Relaxed structures: P21/m HfS3(001) on I-42d AgGaTe2(110)

6 cells of HfS3(001) on 2 of AgGaTe2(110), with [1-20] along [1-10]; the film is strained by +1.5% and −3.2% in the plane and +0.7% along its normal. The learned potential PET-MAD placed the film on the substrate, for up to three pairs of terminations. DFT then relaxed up to 6 Å on each side of the interface, with the rest of the substrate held and the rest of the film rigid, and the same atoms of each slab alone.

The interface (20 Ag, 20 Ga, 36 Hf, 108 S and 40 Te atoms), relaxed in r2SCAN+rVV10:
224
Lattice="5.319 7.1821 0 -9.6979 7.1821 0 0 0 61.44" pbc="T T F"
Te -1.161 6.201 6.744
Te -3.351 13.383 6.744
Te -3.732 2.854 7.354
Te -5.922 10.036 7.354
Ga -1.444 3.987 7.891
Ga -3.633 11.169 7.891
Ag -6.53 7.337 7.967
Ag 0.978 7.337 7.967
Ag -1.96 6.928 9.299
Ag -4.149 14.11 9.299
Te 0.125 2.63 9.465
Te -2.065 9.812 9.465
Ga 2.579 3.597 9.557
Ga 0.39 10.779 9.557
Te -4.708 6.217 9.665
Te 2.801 6.217 9.665
Te -5.873 9.812 11.689
Te 1.635 9.812 11.689
Ag -1.095 3.591 11.768
Te -8.439 6.348 11.847
Te -0.93 6.348 11.847
Ga -5.944 7.182 11.768
Ga 1.565 7.182 11.768
Ag -3.284 10.773 11.768
Te -4.684 6.348 13.923
Te 2.824 6.348 13.923
Ga 0 0 14.002
Ag -4.849 3.591 14.002
Ag 2.659 3.591 14.002
Ga -2.19 7.182 14.002
Te 0.07 2.63 14.082
Te -2.119 9.812 14.082
Ga -1.095 3.591 16.237
Te -1.024 6.221 16.158
Ag -5.944 7.182 16.237
Ag 1.565 7.182 16.237
Ga -3.284 10.773 16.237
Te -3.214 13.403 16.158
Te -3.59 2.757 16.316
Te -5.779 9.939 16.316
Te 0.165 2.757 18.392
Te -2.025 9.939 18.392
Ag 0 0 18.471
Ga -4.849 3.591 18.471
Ga 2.659 3.591 18.471
Ag -2.19 7.182 18.471
Te -4.778 6.221 18.55
Te 2.73 6.221 18.55
Te -5.873 9.812 20.626
Te 1.635 9.812 20.626
Ag -1.095 3.591 20.706
Ga -5.944 7.182 20.706
Ga 1.565 7.182 20.706
Ag -3.284 10.773 20.706
Te -8.439 6.348 20.785
Te -0.93 6.348 20.785
Ag 2.63 3.58 22.944
Te -4.667 6.347 22.873
Te 2.843 6.346 22.869
Ga -9.679 7.197 22.934
Ga -2.172 7.193 22.934
Ag 0.45 10.762 22.948
Te 0.028 2.642 23.047
Te -2.152 9.821 23.039
Te -3.146 13.403 25.049
Te -0.97 6.231 25.062
Ga -1.165 3.604 25.213
Te -5.816 9.797 25.237
Ga -3.361 10.778 25.195
Ag 1.738 6.986 25.337
Te 1.687 9.835 25.262
Ag -5.741 6.936 25.377
Ga -5.184 4.025 26.814
Ga 2.345 3.989 26.796
Ag -2.674 7.406 26.831
Ag 4.873 7.43 26.82
Te 0.05 2.902 27.434
Te -2.149 10.074 27.41
Te 2.655 6.255 27.801
Te -4.878 6.268 27.884
S -2.307 3.946 30.84
S -3.759 8.715 30.845
S -0.365 9.928 30.838
S 1.091 5.117 30.904
S -2.995 5.905 30.92
S 4.492 6.319 30.902
S 0.387 7.069 30.865
S -7.158 7.518 30.859
S 3.776 8.271 30.856
S -7.845 9.483 30.85
S -4.459 10.675 30.85
S -1.08 11.88 30.902
Hf 0.506 0.725 32.423
Hf -4.342 4.307 32.427
Hf -0.953 5.5 32.435
Hf 2.433 6.703 32.431
Hf -5.802 9.095 32.41
Hf -2.415 10.287 32.416
S -0.227 3.11 33.358
S 3.166 4.306 33.358
S -5.075 6.703 33.358
S -1.682 7.9 33.358
S 1.705 9.096 33.355
S -3.144 12.687 33.359
S -2.651 4.903 34.292
S 0.742 6.105 34.293
S 4.133 7.303 34.287
S -7.493 8.5 34.279
S -4.111 9.693 34.276
S -0.723 10.888 34.282
Hf -1.921 2.512 35.22
Hf 1.469 3.709 35.22
Hf -6.77 6.103 35.22
Hf -3.38 7.3 35.22
Hf 0.009 8.497 35.22
Hf -4.84 12.088 35.22
S 0.128 2.13 36.768
S -0.569 4.084 36.776
S 2.82 5.281 36.776
S -4.721 5.721 36.768
S -1.332 6.918 36.768
S -5.418 7.675 36.776
S 2.057 8.115 36.768
S -2.029 8.872 36.776
S 1.36 10.069 36.776
S -6.181 10.509 36.768
S -2.792 11.706 36.768
S -3.489 13.66 36.776
S -1.968 2.809 39.863
S 1.421 4.006 39.863
S -2.655 4.764 39.85
S 0.734 5.961 39.85
S -6.817 6.4 39.863
S 4.123 7.158 39.85
S -3.428 7.597 39.863
S -7.504 8.355 39.85
S -0.039 8.794 39.863
S -4.115 9.552 39.85
S -0.726 10.749 39.85
S -4.887 12.385 39.863
Hf -4.008 3.194 41.41
Hf -0.618 4.391 41.41
Hf 2.771 5.588 41.41
Hf -8.857 6.785 41.41
Hf -5.467 7.982 41.41
Hf -2.078 9.179 41.41
S 0.112 2 42.339
S -4.737 5.591 42.339
S -1.347 6.788 42.339
S 2.042 7.985 42.339
S -6.196 10.38 42.339
S -2.807 11.576 42.339
S -2.314 3.796 43.266
S 1.076 4.994 43.266
S 4.465 6.191 43.266
S -7.162 7.388 43.266
S -3.773 8.585 43.266
S -0.384 9.782 43.266
Hf -1.583 1.404 44.198
Hf 1.806 2.601 44.198
Hf -6.432 4.995 44.198
Hf -3.043 6.192 44.198
Hf 0.346 7.389 44.198
Hf -4.502 10.981 44.198
S 0.465 1.023 45.746
S -4.384 4.614 45.746
S -0.994 5.811 45.746
S 2.395 7.008 45.746
S -5.843 9.402 45.746
S -2.454 10.599 45.746
S -0.232 2.977 45.754
S -5.081 6.568 45.754
S -1.691 7.765 45.754
S 1.698 8.962 45.754
S -6.54 11.356 45.754
S -3.151 12.553 45.754
S -1.631 1.702 48.841
S 1.759 2.898 48.841
S -2.318 3.657 48.828
S 1.072 4.854 48.828
S -6.479 5.293 48.841
S 4.461 6.051 48.828
S -3.09 6.49 48.841
S -7.167 7.248 48.828
S 0.299 7.687 48.841
S -3.777 8.445 48.828
S -0.388 9.642 48.828
S -4.55 11.278 48.841
Hf -0.281 3.283 50.388
Hf 3.109 4.48 50.388
Hf -5.13 6.875 50.388
Hf -1.74 8.072 50.388
Hf 1.649 9.268 50.388
Hf -3.2 12.86 50.388
S 0.448 0.891 51.312
S -4.401 4.482 51.312
S -1.012 5.679 51.312
S 2.378 6.876 51.312
S -5.861 9.27 51.312
S -2.471 10.467 51.312
S -1.977 2.687 52.234
S 1.413 3.884 52.234
S -6.826 6.278 52.234
S -3.436 7.475 52.234
S -0.047 8.672 52.234
S -4.896 12.263 52.234
Hf -2.706 5.081 53.163
Hf 0.684 6.278 53.163
Hf 4.073 7.475 53.163
Hf -7.554 8.672 53.163
Hf -4.165 9.869 53.163
Hf -0.776 11.066 53.163
S 0.103 1.86 54.721
S -4.05 3.497 54.706
S -0.661 4.694 54.706
S -4.746 5.451 54.721
S 2.729 5.891 54.706
S -1.357 6.648 54.721
S -8.899 7.088 54.706
S 2.033 7.845 54.721
S -5.51 8.285 54.706
S -2.12 9.482 54.706
S -6.206 10.239 54.721
S -2.816 11.436 54.721

The strained slab of P21/m HfS3(001) alone (36 Hf and 108 S atoms), relaxed in r2SCAN+rVV10:
144
Lattice="5.319 7.1821 0 -9.6979 7.1821 0 0 0 38.4" pbc="T T F"
S -2.296 3.932 7.267
S 1.093 5.129 7.267
S -3 5.89 7.274
S 4.482 6.326 7.267
S 0.389 7.087 7.274
S -7.145 7.523 7.267
S 3.778 8.284 7.274
S -3.756 8.72 7.267
S -7.849 9.481 7.274
S -0.367 9.917 7.267
S -4.46 10.678 7.274
S -1.071 11.875 7.274
Hf 0.507 0.718 8.824
Hf -4.342 4.309 8.824
Hf -0.953 5.506 8.824
Hf 2.437 6.703 8.824
Hf -5.801 9.097 8.824
Hf -2.412 10.294 8.824
S -0.223 3.112 9.759
S 3.166 4.309 9.759
S -5.072 6.703 9.759
S -1.683 7.901 9.759
S 1.706 9.098 9.759
S -3.143 12.688 9.759
S -2.647 4.907 10.684
S 0.742 6.104 10.684
S 4.132 7.301 10.684
S -7.496 8.498 10.684
S -4.106 9.695 10.684
S -0.717 10.892 10.684
Hf -1.919 2.513 11.618
Hf 1.471 3.71 11.618
Hf -6.768 6.104 11.618
Hf -3.378 7.301 11.618
Hf 0.011 8.498 11.618
Hf -4.838 12.089 11.618
S 0.13 2.131 13.167
S -0.567 4.085 13.174
S 2.822 5.282 13.174
S -4.719 5.722 13.167
S -1.33 6.919 13.167
S -5.416 7.676 13.174
S 2.059 8.117 13.167
S -2.027 8.874 13.174
S 1.362 10.071 13.174
S -6.179 10.511 13.167
S -2.79 11.708 13.167
S -3.487 13.662 13.174
S -2.653 4.765 16.249
S 0.736 5.962 16.249
S 4.125 7.159 16.249
S -7.502 8.356 16.249
S -4.113 9.553 16.249
S -0.724 10.75 16.249
S -1.966 2.81 16.261
S 1.423 4.007 16.261
S -6.815 6.401 16.261
S -3.426 7.598 16.261
S -0.036 8.795 16.261
S -4.885 12.386 16.261
Hf -4.006 3.195 17.808
Hf -0.616 4.392 17.808
Hf 2.773 5.589 17.808
Hf -8.854 6.786 17.808
Hf -5.465 7.983 17.808
Hf -2.076 9.18 17.808
S 0.114 2.002 18.738
S -4.735 5.593 18.738
S -1.345 6.79 18.738
S 2.044 7.987 18.738
S -6.194 10.381 18.738
S -2.805 11.578 18.738
S -2.312 3.798 19.665
S 1.078 4.995 19.665
S 4.467 6.192 19.665
S -7.16 7.389 19.665
S -3.771 8.586 19.665
S -0.382 9.783 19.665
Hf -1.581 1.406 20.596
Hf 1.808 2.603 20.596
Hf -6.43 4.997 20.596
Hf -3.041 6.194 20.596
Hf 0.348 7.391 20.596
Hf -4.5 10.982 20.596
S 0.467 1.024 22.145
S -4.382 4.615 22.145
S -0.992 5.812 22.145
S 2.397 7.009 22.145
S -5.841 9.403 22.145
S -2.452 10.6 22.145
S -0.23 2.978 22.152
S -5.079 6.569 22.152
S -1.689 7.766 22.152
S 1.7 8.963 22.152
S -6.538 11.357 22.152
S -3.149 12.554 22.152
S -1.629 1.703 25.24
S 1.761 2.9 25.24
S -2.316 3.658 25.227
S 1.074 4.855 25.227
S -6.477 5.294 25.24
S 4.463 6.052 25.227
S -3.088 6.491 25.24
S -7.165 7.249 25.227
S 0.301 7.688 25.24
S -3.775 8.446 25.227
S -0.386 9.643 25.227
S -4.548 11.279 25.24
Hf -0.279 3.285 26.787
Hf 3.111 4.482 26.787
Hf -5.128 6.876 26.787
Hf -1.738 8.073 26.787
Hf 1.651 9.27 26.787
Hf -3.198 12.861 26.787
S 0.45 0.892 27.71
S -4.399 4.483 27.71
S -1.01 5.68 27.71
S 2.38 6.877 27.71
S -5.859 9.271 27.71
S -2.469 10.469 27.71
S -1.975 2.688 28.633
S 1.415 3.885 28.633
S -6.824 6.279 28.633
S -3.434 7.476 28.633
S -0.045 8.673 28.633
S -4.894 12.264 28.633
Hf -2.704 5.082 29.561
Hf 0.686 6.279 29.561
Hf 4.075 7.476 29.561
Hf -7.553 8.673 29.561
Hf -4.163 9.87 29.561
Hf -0.774 11.067 29.561
S 0.105 1.861 31.12
S -4.048 3.498 31.105
S -0.659 4.695 31.105
S -4.744 5.453 31.12
S 2.731 5.892 31.105
S -1.355 6.65 31.12
S -8.897 7.089 31.105
S 2.035 7.847 31.12
S -5.508 8.286 31.105
S -2.118 9.483 31.105
S -6.204 10.241 31.12
S -2.814 11.438 31.12
